Relaxed structures from a DFT study of Mg on Ga's site at the perfect basal screw dislocation in GaN (P63mc)

They can include metastable forms and reference structures, such as a clean host or a free molecule. Learned potentials proposed many of the starting structures, and made any amorphous part.

The defect in the dipole's cell (Ga287MgN288, charge +1, net moment 2 μB), relaxed in r2SCAN:
576
Lattice="16.6421 -15.5336 1.5917 16.5744 15.5336 -1.592 0 0 12.7345" pbc="T T T"
N 23.269 7.443 -0.679
Ga 10.364 8.082 -0.633
N 12.205 7.449 -0.479
Ga 21.432 8.091 -0.513
N 21.436 10.044 -0.492
Ga 12.212 10.657 -0.49
N 21.429 4.873 -0.407
Ga 12.219 5.498 -0.421
N 17.738 7.456 -0.407
Ga 15.899 8.089 -0.4
N 15.9 10.039 -0.402
Ga 17.739 10.678 -0.395
Ga 21.404 2.921 -0.254
N 15.905 4.863 -0.317
Ga 17.742 5.507 -0.326
N 17.734 12.629 -0.318
Ga 15.896 13.263 -0.293
N 12.205 2.261 -0.187
Ga 15.895 2.913 -0.15
N 17.726 2.272 -0.142
N 15.926 -0.319 0.131
Ga 17.755 0.326 0.101
N 21.416 -0.329 0.165
Ga 12.24 0.316 0.179
Ga 23.23 0.321 0.25
N 3.861 2.274 0.211
Ga 29.736 2.905 0.22
N 17.768 -2.905 0.313
Ga 15.929 -2.27 0.294
N 12.246 -2.918 0.39
Ga 21.452 -2.278 0.392
N 10.43 -0.324 0.378
N 25.997 2.23 0.397
Ga 10.413 -2.27 0.536
Ga 23.303 -4.863 0.634
N 23.283 -2.918 0.585
Ga 7.608 2.902 0.558
N 7.613 4.851 0.608
Ga 26.047 5.485 0.648
N 10.404 -5.5 0.661
N 27.009 -5.498 0.932
Ga 6.7 -4.848 0.944
N 9.43 7.442 0.944
Ga 24.202 8.086 0.892
N 6.69 -2.893 0.969
Ga 27.024 -2.286 1.026
Ga 24.207 2.893 1.04
N 24.217 4.847 0.99
Ga 9.443 5.488 0.96
N 27.054 -0.384 1.131
N 20.502 7.46 1.093
Ga 13.136 8.082 1.121
N 13.139 10.03 1.109
Ga 20.505 10.679 1.116
N 28.859 -2.935 1.206
Ga 4.854 -2.272 1.179
N 9.393 2.246 1.24
N 13.147 4.858 1.195
Ga 20.503 5.511 1.187
N 14.976 7.45 1.191
Ga 18.662 8.094 1.178
N 18.664 10.044 1.188
Ga 14.977 10.672 1.192
Ga 6.644 0.349 1.321
N 18.666 4.869 1.272
Ga 14.983 5.5 1.262
N 14.975 12.622 1.283
Ga 18.659 13.266 1.282
N 4.838 -0.32 1.396
Ga 28.822 0.304 1.431
N 20.476 2.272 1.381
Ga 13.137 2.911 1.395
Ga 18.65 2.92 1.428
N 32.537 -0.32 1.467
Ga 1.149 0.327 1.489
N 14.97 2.269 1.457
N 14.997 -13.265 1.738
N 18.681 -0.318 1.718
Ga 15.001 0.321 1.706
Ga 20.506 0.334 1.722
Ga 18.679 -12.613 1.758
N 13.176 -0.323 1.786
N 28.8 2.253 1.804
Ga 4.794 2.925 1.842
N 18.697 -10.663 1.916
Ga 15.013 -10.033 1.931
N 15.009 -2.91 1.903
Ga 18.69 -2.268 1.896
N 24.19 -0.332 1.897
N 13.177 -10.681 2.005
Ga 20.534 -10.023 1.999
N 15.007 -8.083 1.997
Ga 18.694 -7.44 2.007
N 18.697 -5.49 1.994
Ga 15.009 -4.86 1.994
N 20.529 -2.904 1.993
Ga 13.171 -2.273 1.955
Ga 9.444 0.317 1.961
N 6.591 2.242 2.025
Ga 26.973 2.9 2.006
N 20.534 -8.075 2.091
Ga 13.168 -7.449 2.07
N 13.171 -5.5 2.08
Ga 20.537 -4.857 2.061
N 9.465 -8.094 2.247
N 9.463 -2.906 2.169
Ga 24.22 -2.247 2.176
N 26.992 4.851 2.203
Ga 6.663 5.489 2.189
Ga 24.236 -7.449 2.292
N 24.242 -5.492 2.253
Ga 9.472 -4.857 2.265
N 7.635 -5.493 2.513
Ga 26.076 -4.845 2.509
N 23.27 7.446 2.504
Ga 10.365 8.085 2.548
N 26.061 -2.884 2.598
Ga 7.64 -2.257 2.55
N 10.388 4.849 2.592
Ga 23.273 5.491 2.592
N 12.205 7.45 2.705
Ga 21.432 8.092 2.671
N 21.436 10.045 2.692
Ga 12.21 10.668 2.691
N 3.921 -2.902 2.77
Ga 29.78 -2.274 2.822
N 7.688 -0.312 2.761
Mg 26.004 0.308 2.832
N 23.216 2.258 2.761
Ga 10.378 2.906 2.829
N 21.43 4.876 2.778
Ga 12.219 5.499 2.763
N 17.739 7.456 2.776
Ga 15.899 8.089 2.783
N 15.9 10.039 2.782
Ga 17.74 10.679 2.789
Ga 21.409 2.928 2.934
N 15.906 4.863 2.867
Ga 17.743 5.507 2.858
N 17.735 12.63 2.866
Ga 15.897 13.265 2.89
N 29.784 -0.324 3
Ga 3.902 0.338 3.036
N 12.204 2.262 2.996
N 17.728 2.274 3.042
Ga 15.895 2.914 3.033
N 2.078 -0.317 3.054
Ga 31.608 0.322 3.075
N 17.756 -13.26 3.328
Ga 15.925 -12.619 3.342
N 15.929 -0.318 3.315
Ga 17.758 0.328 3.287
N 21.44 -0.317 3.365
Ga 12.24 0.316 3.363
Ga 23.248 0.357 3.393
N 3.861 2.274 3.394
Ga 29.743 2.912 3.401
N 15.938 -10.67 3.509
Ga 17.774 -10.026 3.513
N 17.769 -2.904 3.498
Ga 15.93 -2.269 3.478
N 21.464 -10.658 3.592
Ga 12.25 -10.035 3.619
N 17.771 -8.076 3.593
Ga 15.931 -7.443 3.588
N 15.934 -5.493 3.587
Ga 17.773 -4.855 3.577
N 12.246 -2.918 3.574
Ga 21.46 -2.268 3.581
N 10.43 -0.324 3.562
N 26.011 2.321 3.634
N 12.239 -8.084 3.67
Ga 21.465 -7.443 3.695
N 21.47 -5.489 3.669
Ga 12.243 -4.866 3.677
Ga 10.413 -2.269 3.72
Ga 7.608 2.902 3.741
Ga 10.398 -7.451 3.824
N 10.404 -5.498 3.844
Ga 23.308 -4.846 3.822
N 23.299 -2.89 3.783
N 7.613 4.853 3.791
Ga 26.049 5.49 3.836
N 23.303 -8.09 3.863
N 27.011 -5.494 4.111
Ga 6.7 -4.848 4.127
Ga 9.443 5.49 4.143
N 9.431 7.444 4.126
Ga 24.202 8.087 4.076
N 6.69 -2.893 4.152
Ga 27.031 -2.24 4.239
Ga 24.224 2.915 4.243
N 24.214 4.869 4.179
N 20.502 7.461 4.277
Ga 13.135 8.086 4.303
N 13.137 10.036 4.29
Ga 20.505 10.679 4.3
N 28.856 -2.918 4.388
Ga 4.854 -2.272 4.362
N 9.392 2.246 4.423
N 13.147 4.859 4.378
Ga 14.983 5.502 4.445
Ga 20.503 5.513 4.371
N 14.975 7.452 4.374
Ga 18.662 8.094 4.361
N 18.664 10.044 4.372
Ga 14.977 10.674 4.375
N 27.105 -0.322 4.489
Ga 6.644 0.349 4.505
N 18.666 4.871 4.456
N 14.976 12.624 4.466
Ga 18.659 13.267 4.466
N 4.838 -0.32 4.579
N 32.538 -0.318 4.649
Ga 28.872 0.324 4.634
N 14.97 2.27 4.64
N 20.476 2.276 4.565
Ga 13.137 2.911 4.578
Ga 18.65 2.922 4.611
Ga 1.151 0.328 4.671
N 15.001 -13.264 4.92
Ga 18.68 -12.612 4.941
N 18.689 -0.316 4.902
Ga 15.001 0.321 4.889
Ga 20.513 0.342 4.915
N 13.176 -0.323 4.969
N 28.825 2.274 4.993
Ga 4.794 2.925 5.025
N 18.698 -10.662 5.099
Ga 15.015 -10.03 5.114
N 15.009 -2.909 5.086
Ga 13.171 -2.273 5.138
Ga 18.693 -2.266 5.08
N 24.317 -0.3 5.149
Ga 9.443 0.317 5.145
N 13.179 -10.673 5.187
Ga 20.535 -10.022 5.181
N 15.009 -8.08 5.181
Ga 18.695 -7.439 5.19
N 18.699 -5.488 5.177
Ga 15.01 -4.859 5.177
Ga 20.539 -4.854 5.245
N 20.533 -2.901 5.176
N 6.591 2.243 5.208
Ga 26.998 2.944 5.175
N 20.535 -8.072 5.273
Ga 13.17 -7.445 5.252
N 13.172 -5.497 5.263
N 9.466 -8.088 5.431
N 24.244 -5.49 5.437
Ga 9.472 -4.857 5.448
N 9.463 -2.905 5.353
Ga 24.252 -2.246 5.381
N 27.002 4.881 5.4
Ga 6.663 5.488 5.372
Ga 24.236 -7.448 5.475
N 7.634 -5.491 5.697
Ga 26.081 -4.853 5.689
Ga 7.639 -2.257 5.734
N 23.269 7.451 5.691
Ga 10.365 8.083 5.732
N 26.071 -2.899 5.782
N 10.388 4.85 5.775
Ga 23.271 5.498 5.78
N 7.687 -0.312 5.944
N 23.209 2.252 5.942
Ga 12.219 5.499 5.946
N 12.205 7.45 5.887
Ga 21.431 8.094 5.855
N 21.435 10.046 5.876
Ga 12.21 10.669 5.875
N 3.921 -2.902 5.954
Ga 29.783 -2.269 6.008
Ga 26.079 0.336 6.001
Ga 10.378 2.906 6.012
N 21.431 4.878 5.963
Ga 17.742 5.508 6.041
N 17.738 7.457 5.96
Ga 15.899 8.09 5.966
N 15.9 10.04 5.966
Ga 17.74 10.679 5.972
N 17.735 12.63 6.05
Ga 21.408 2.928 6.119
N 15.906 4.864 6.05
Ga 15.898 13.265 6.075
N 2.077 -0.316 6.238
N 29.811 -0.321 6.205
Ga 3.902 0.338 6.22
N 12.204 2.261 6.179
N 17.726 2.274 6.224
Ga 15.894 2.915 6.216
Ga 31.626 0.326 6.267
N 17.759 -13.259 6.511
Ga 15.928 -12.617 6.526
N 15.93 -0.318 6.498
N 21.457 -0.317 6.547
Ga 12.24 0.316 6.546
Ga 17.758 0.328 6.47
Ga 23.266 0.354 6.601
N 3.861 2.274 6.577
Ga 29.755 2.919 6.588
N 15.939 -10.668 6.692
Ga 17.775 -10.025 6.697
N 17.77 -2.903 6.679
Ga 15.93 -2.269 6.661
N 10.429 -0.324 6.745
N 21.463 -10.658 6.774
Ga 12.26 -10.023 6.806
N 17.772 -8.076 6.775
Ga 15.932 -7.442 6.771
N 15.935 -5.492 6.77
Ga 17.773 -4.855 6.76
N 12.246 -2.917 6.757
Ga 21.465 -2.269 6.766
N 26.009 2.251 6.758
N 12.244 -8.076 6.854
Ga 21.466 -7.443 6.878
N 21.472 -5.489 6.852
Ga 12.244 -4.865 6.861
Ga 10.413 -2.269 6.903
Ga 7.607 2.901 6.925
N 23.303 -8.09 7.046
Ga 10.4 -7.448 7.008
N 10.405 -5.496 7.028
Ga 23.31 -4.846 7.006
N 23.303 -2.889 6.967
N 7.613 4.851 6.974
Ga 26.051 5.502 7.023
N 27.012 -5.497 7.295
Ga 6.7 -4.847 7.311
N 6.69 -2.892 7.336
Ga 9.442 5.488 7.326
N 9.43 7.441 7.309
Ga 24.201 8.091 7.262
Ga 27.022 -2.262 7.416
Ga 24.217 2.906 7.417
N 24.222 4.857 7.361
Ga 4.853 -2.271 7.546
N 20.501 7.462 7.461
Ga 13.135 8.085 7.487
Ga 18.661 8.095 7.545
N 13.137 10.035 7.473
Ga 20.504 10.679 7.484
N 28.852 -2.915 7.57
N 27.044 -0.32 7.603
N 9.392 2.246 7.607
N 13.147 4.858 7.561
N 18.665 4.871 7.639
Ga 14.982 5.502 7.628
Ga 20.501 5.513 7.555
N 14.975 7.452 7.558
N 18.664 10.045 7.556
Ga 14.976 10.673 7.559
N 14.973 12.623 7.65
Ga 18.659 13.266 7.65
Ga 6.644 0.349 7.689
N 20.472 2.274 7.746
N 4.837 -0.32 7.763
N 32.544 -0.32 7.842
Ga 28.854 0.32 7.8
N 14.969 2.269 7.822
Ga 13.136 2.911 7.761
Ga 18.648 2.921 7.795
Ga 1.154 0.328 7.859
N 15.011 -13.261 8.107
Ga 18.68 -12.612 8.125
N 18.69 -0.316 8.083
Ga 14.999 0.321 8.072
Ga 20.515 0.338 8.093
N 13.175 -0.323 8.152
N 28.816 2.264 8.167
Ga 4.793 2.924 8.209
N 18.698 -10.662 8.283
Ga 15.02 -10.028 8.299
N 15.009 -2.909 8.269
Ga 13.171 -2.273 8.322
Ga 18.693 -2.267 8.262
Ga 9.443 0.317 8.329
Ga 26.99 2.912 8.347
N 13.185 -10.669 8.374
Ga 20.535 -10.023 8.365
N 15.011 -8.079 8.365
Ga 13.171 -7.444 8.439
Ga 18.695 -7.44 8.373
N 13.172 -5.496 8.448
N 18.699 -5.49 8.36
Ga 15.01 -4.859 8.361
Ga 20.538 -4.856 8.427
N 20.531 -2.904 8.356
N 24.296 -0.309 8.356
N 6.591 2.243 8.392
N 20.535 -8.074 8.455
N 9.463 -2.905 8.537
N 9.464 -8.082 8.617
N 24.242 -5.495 8.62
Ga 9.472 -4.856 8.633
Ga 24.247 -2.254 8.572
N 26.997 4.853 8.572
Ga 6.662 5.485 8.555
Ga 24.235 -7.451 8.658
N 7.634 -5.488 8.882
Ga 26.078 -4.859 8.873
Ga 7.639 -2.257 8.918
N 23.269 7.446 8.873
Ga 10.365 8.078 8.915
N 26.068 -2.907 8.962
N 10.388 4.849 8.959
Ga 23.271 5.492 8.961
Ga 21.431 8.093 9.039
N 3.921 -2.902 9.138
N 7.687 -0.312 9.128
N 23.201 2.244 9.122
N 21.43 4.876 9.145
Ga 12.22 5.497 9.129
N 12.206 7.447 9.071
N 17.738 7.457 9.143
N 15.899 10.04 9.149
N 21.435 10.045 9.06
Ga 12.209 10.664 9.06
Ga 29.778 -2.274 9.192
Ga 26.044 0.323 9.185
Ga 10.378 2.905 9.196
N 15.905 4.863 9.234
Ga 17.741 5.507 9.225
Ga 15.898 8.089 9.15
Ga 17.739 10.678 9.156
N 17.733 12.63 9.233
Ga 21.403 2.926 9.3
Ga 15.895 13.264 9.258
N 2.079 -0.317 9.425
N 29.785 -0.325 9.375
Ga 3.903 0.338 9.405
Ga 31.611 0.322 9.448
N 12.205 2.261 9.363
N 17.724 2.273 9.407
Ga 15.893 2.914 9.4
Ga 17.755 0.327 9.649
N 17.761 -13.26 9.697
Ga 15.931 -12.617 9.713
N 15.927 -0.319 9.68
N 21.444 -0.323 9.731
Ga 12.24 0.316 9.73
Ga 15.929 -2.269 9.844
Ga 23.25 0.347 9.803
N 3.861 2.274 9.763
Ga 29.744 2.911 9.77
N 15.94 -10.669 9.878
Ga 17.776 -10.026 9.882
Ga 17.772 -4.856 9.943
N 12.246 -2.917 9.941
N 17.767 -2.905 9.861
Ga 21.458 -2.274 9.949
N 10.43 -0.324 9.929
N 25.998 2.244 9.931
N 21.462 -10.659 9.958
Ga 12.255 -10.032 9.988
N 12.241 -8.082 10.037
N 17.772 -8.077 9.959
Ga 15.933 -7.443 9.956
N 15.934 -5.493 9.954
N 21.468 -5.494 10.035
Ga 12.244 -4.865 10.045
Ga 21.464 -7.447 10.062
N 23.294 -2.9 10.148
Ga 10.413 -2.269 10.087
Ga 7.607 2.901 10.109
N 23.302 -8.095 10.228
Ga 10.4 -7.447 10.194
N 10.405 -5.496 10.212
Ga 23.306 -4.855 10.189
N 7.613 4.851 10.158
Ga 26.049 5.488 10.201
Ga 24.202 8.086 10.444
N 27.012 -5.504 10.477
Ga 6.7 -4.847 10.495
N 6.69 -2.892 10.52
N 24.219 4.851 10.542
Ga 9.443 5.487 10.511
N 9.431 7.44 10.495
Ga 27.017 -2.274 10.596
Ga 24.208 2.9 10.597
N 20.501 7.46 10.644
Ga 4.854 -2.272 10.73
N 13.147 4.858 10.745
Ga 20.501 5.512 10.738
N 14.975 7.451 10.742
Ga 13.135 8.081 10.67
Ga 18.662 8.094 10.729
N 13.137 10.03 10.656
N 18.664 10.044 10.739
Ga 14.976 10.671 10.743
Ga 20.504 10.679 10.668
N 28.85 -2.922 10.755
N 27.031 -0.332 10.753
N 9.393 2.246 10.791
N 18.664 4.87 10.822
Ga 14.983 5.5 10.813
N 14.973 12.621 10.833
Ga 18.658 13.266 10.833
N 4.838 -0.32 10.947
Ga 6.644 0.349 10.873
N 20.468 2.272 10.928
Ga 13.137 2.911 10.945
N 32.535 -0.32 11.021
Ga 1.149 0.327 11.041
Ga 28.84 0.312 10.982
N 14.97 2.269 11.007
Ga 18.646 2.921 10.978
N 15.002 -13.264 11.289
Ga 18.681 -12.613 11.311
N 13.176 -0.323 11.336
N 18.676 -0.319 11.264
Ga 15 0.32 11.256
Ga 20.499 0.335 11.272
Ga 18.688 -2.269 11.445
N 28.806 2.256 11.35
Ga 4.794 2.925 11.393
N 18.698 -10.663 11.468
Ga 15.016 -10.031 11.483
Ga 20.534 -10.024 11.549
N 15.009 -8.082 11.548
N 18.695 -5.492 11.544
Ga 15.009 -4.86 11.545
N 15.009 -2.91 11.453
N 20.523 -2.91 11.537
Ga 13.171 -2.273 11.506
N 24.286 -0.319 11.529
Ga 9.444 0.317 11.512
Ga 26.979 2.898 11.535
N 13.18 -10.677 11.556
N 20.534 -8.076 11.64
Ga 13.168 -7.449 11.622
Ga 18.694 -7.442 11.558
N 13.172 -5.5 11.632
Ga 20.535 -4.861 11.61
N 6.591 2.242 11.576
N 9.463 -2.905 11.72
Ga 6.663 5.487 11.741
N 9.465 -8.093 11.799
Ga 24.234 -7.458 11.841
N 24.239 -5.506 11.801
Ga 9.472 -4.856 11.817
Ga 24.24 -2.266 11.75
N 26.992 4.843 11.753
N 7.634 -5.492 12.065
Ga 26.074 -4.87 12.054
N 26.059 -2.925 12.137
Ga 7.64 -2.257 12.101
N 10.388 4.849 12.143
Ga 23.271 5.489 12.143
N 3.921 -2.902 12.321
N 7.688 -0.312 12.312
N 23.198 2.232 12.302
Ga 29.777 -2.277 12.376
Ga 26.036 0.297 12.372
Ga 10.378 2.905 12.38
N 2.077 -0.317 12.606
N 29.784 -0.329 12.552
Ga 3.902 0.338 12.588
Ga 31.608 0.321 12.631
N 17.756 -13.261 12.88
Ga 15.925 -12.619 12.896
N 15.937 -10.671 13.061
N 21.463 -10.659 13.143
Ga 17.774 -10.027 13.065
N 17.771 -8.077 13.144
Ga 15.931 -7.444 13.14
N 15.933 -5.494 13.138
Ga 17.772 -4.856 13.128
Ga 12.25 -10.039 13.171
N 12.239 -8.088 13.221
Ga 21.463 -7.448 13.246
N 21.464 -5.498 13.22
Ga 12.244 -4.867 13.228
N 23.302 -8.093 13.415
Ga 10.399 -7.452 13.376
